Relaxed surfaces of RuLu8Ge3O20 (P1)

Miller indices refer to the conventional cell with roughly a = 8.1 Å, b = 6.8 Å, c = 10.3 Å, alpha = 90.0°, beta = 118.6°, gamma = 65.4°. A slab's termination, or an adsorbate's site, needn't be the most stable one. Unless it was free, the lattice is the bulk crystal's, which may come from another functional.

A (10-1) slab (6 Ge, 16 Lu, 40 O and 2 Ru atoms), relaxed in r2SCAN with the first 31 atoms held:
64
Lattice="6.6884 0 0 -3.1492 8.8116 0 0 0 30.4083" pbc="T T F"
O -0.876 5.495 11.885
O 0.851 2.838 12.456
Lu 5.254 3.39 12.688
O 5.439 0.859 12.81
Lu 0.935 0.622 12.91
Ge 2.904 6.37 12.934
O 3.467 4.731 13.074
O -0.217 8.486 13.185
O -2.628 7.41 13.735
O 3.592 2.385 13.841
Lu -0.634 6.426 13.917
Ge 4.097 0.728 13.955
O 1.562 6.191 14.091
Lu 1.799 3.719 14.16
O -0.501 4.231 14.43
O 1.191 1.63 14.888
O 4.541 0.136 15.52
O -0.432 6.513 16.07
Lu 1.872 6.916 16.291
O 1.522 4.398 16.418
Ru 0.958 1.318 16.642
Lu -0.754 4.329 16.593
O 4.042 3.095 16.809
O 3.651 5.809 17.159
O 3.509 8.553 17.297
O -0.318 2.35 17.478
Ge 2.923 4.23 17.508
Lu 4.606 1.038 17.577
O 2.324 0.778 17.826
Lu -1.344 7.317 17.876
O 1.005 7.625 18.078
O 4.701 2.562 7.545
O 2.13 1.758 8.787
O 2.901 7.981 8.885
Ru 3.968 2.467 9.023
Lu -1.709 8.525 9.092
O -1.785 6.22 9.233
Lu 2.819 5.882 9.522
O 0.776 4.997 9.614
O 3.057 3.745 10.161
O 0.102 7.781 10.156
Lu 0.995 2.882 10.292
Ge -0.408 6.08 10.304
O 5.374 2.491 10.444
Lu 5.159 0.181 10.537
O 0.696 0.597 10.802
O 2.482 6.899 11.353
O -0.548 5.235 18.591
O 2.692 3.82 19.165
O 4.399 1.136 19.69
O 3.583 6.877 19.799
Lu 2.277 1.745 20.054
Ge 0.008 4.566 20.107
Lu 1.503 7.729 20.125
O 0.428 2.836 20.268
O -0.858 8.326 20.617
O 1.159 5.674 20.833
O -1.393 4.316 21.108
Lu 3.253 4.857 21.15
Lu 5.297 2.122 21.305
Ge -2.396 7.677 21.254
O 6.215 0.153 21.456
O 3.242 2.704 21.658
O 4.008 6.457 22.424

A (110) slab (6 Ge, 16 Lu, 40 O and 2 Ru atoms), relaxed in r2SCAN with the first 24 atoms held:
64
Lattice="8.1338 0 0 3.2577 8.9196 0 0 0 26.1035" pbc="T T F"
O 3.152 0.71 10.828
Lu 1.36 1.721 11.294
O 4.25 6.045 11.345
Ge 6.2 3.054 11.363
Lu 8.291 5.347 11.705
Lu 8.169 8.794 11.655
O 2.142 4.062 11.917
O 9.622 7.166 12.134
O 6.239 1.554 12.262
O 6.447 4.36 12.484
O 4.523 8.408 12.469
Ru 3.214 6.937 12.579
O 1.662 1.998 13.524
Ge 2.595 3.506 13.549
O 7.576 6.214 13.663
O 4.564 0.145 13.839
O 4.292 3.461 13.917
O 3.844 6.698 14.342
Lu 5.817 1.888 14.427
Lu 5.675 5.257 14.418
O 1.766 4.487 14.723
Ge 7.826 7.56 14.731
Lu 4.572 8.883 14.705
O 7.642 1.056 15.238
O 4.529 3.163 7.482
O 7.439 1.787 7.898
O 7.063 4.944 7.939
O 10.048 7.761 7.873
Ge 5.42 4.425 8.179
O 6.549 8.355 8.356
Lu 8.496 3.425 8.598
Lu 8.204 7.006 8.616
Ge 7.218 0.283 8.724
Lu 3.889 1.437 8.829
O 4.557 5.804 8.775
O 2.221 2.746 9.365
O 9.287 5.335 9.59
O 5.666 0.384 9.666
O 0.421 0.193 9.892
Lu 3.112 4.681 10.045
O 5.052 3.328 10.058
Lu 5.308 7.648 10.053
O 7.828 3.17 10.62
O 7.318 6.947 10.665
O 6.667 3.678 15.46
O 6.224 7.45 15.513
O 9.227 7.514 15.756
Lu 2.639 5.938 16.1
O 2.137 1.482 16.227
Lu 8.652 2.984 16.161
O 5.039 1.401 16.437
O 4.683 5.253 16.528
O 3.646 7.825 16.931
Lu 6.87 0.264 17.13
O 9.274 4.793 17.336
Ge 3.468 1.368 17.387
Lu 5.65 3.522 17.494
Lu 5.533 7.104 17.504
O 7.395 2.24 17.753
O 6.588 8.772 18.207
O 3.822 2.807 18.278
Ru 8.361 5.978 18.465
O 6.658 5.399 18.571
O 9.303 7.362 18.686

A (10-2) slab (9 Ge, 24 Lu, 60 O and 3 Ru atoms), relaxed in r2SCAN with the first 40 atoms held:
96
Lattice="6.6884 0 0 0.0773 12.7887 0 0 0 29.9883" pbc="T T F"
Lu 5.254 1.16 11.818
O 0.189 6.149 11.864
O 3.669 12.467 12.196
O 4.618 9.662 12.299
O 5.813 3.349 12.353
O 1.268 11.25 12.628
O 2.438 4.837 12.761
O 3.467 2.044 12.898
Lu 1.799 0.595 13.216
Lu 1.882 6.981 13.311
O 6.736 8.328 13.537
O 6.187 0.863 13.729
Ge 2.904 3.472 13.714
O 4.232 7.12 13.652
Ru 1.035 9.997 13.894
Lu 4.683 9.236 14.504
O 1.562 2.668 14.564
Lu 6.055 2.96 14.555
O 2.401 8.879 14.561
O 4.06 3.873 14.964
O 4.119 11.364 15.041
O 6.472 5.071 15.123
O 6.447 10.371 15.168
Lu 4.474 6.007 15.435
O 2.29 6.258 15.488
O 1.6 12.659 15.46
Lu 6.012 12.503 15.565
O 4.39 8.089 16.321
Ge 3.001 11.901 16.261
O 6.256 1.808 16.375
Ge 0.948 5.5 16.356
Lu 1.872 2.014 16.786
Lu 2.104 8.41 16.826
O 3.651 0.61 16.871
O 0.443 6.929 17.204
O 1.392 4.124 17.307
O 2.664 10.599 17.361
O 4.73 5.712 17.635
O 5.977 12.087 17.768
O 0.317 9.295 17.905
O 6.009 7.632 7.476
O 4.804 4.074 7.675
O 5.142 10.513 7.886
Lu 4.814 6.153 8.413
Ge 5.872 9.06 8.46
Lu 5.187 12.544 8.508
O 3.321 1.136 8.636
O 0.621 12.713 8.632
O 2.791 6.481 8.747
Ru 4.315 2.84 8.838
O 0.638 9.443 9.413
Lu 1.223 1.855 9.466
O 5.625 1.729 9.647
Lu 2.59 8.446 9.594
O 4.793 8.251 9.684
O 2.875 3.252 9.946
O 0.521 4.151 9.968
O 2.97 10.583 10.158
Lu 0.996 11.502 10.32
Lu 2.385 5.267 10.545
O 5.509 11.809 10.541
O 4.71 5.49 10.557
Ge 6.131 4.646 11.249
O 0.93 0.824 11.269
O 2.712 7.412 11.379
Ge 4.139 11.026 11.372
Lu 5.119 7.553 11.807
Lu 5.36 7.811 18.189
Lu 5.335 1.494 18.317
O 3.58 2.873 18.516
O 1.085 1.548 18.675
Ge 6.485 10.74 18.709
O 3 8.133 18.756
Ru 4.537 4.59 19.07
O 5.926 3.4 19.55
Lu 1.545 3.685 19.558
O 5.14 9.937 19.583
Lu 2.938 10.244 19.634
O 0.967 11.132 19.943
O 5.024 6.648 20.091
O 3.235 4.799 20.342
O 0.993 5.842 20.295
O 5.748 0.671 20.368
Lu 1.253 0.52 20.46
Lu 2.843 7.01 20.522
O 3.284 12.265 20.65
O 1.118 2.454 21.327
Ge 6.304 6.266 21.305
O 3.337 8.929 21.37
Ge 4.614 0.019 21.606
Lu 5.798 2.912 21.712
Lu 5.322 9.465 21.715
O 6.641 7.834 21.993
O 5.802 4.937 22.272
O 5.416 11.427 22.36
O 4.433 1.48 22.513
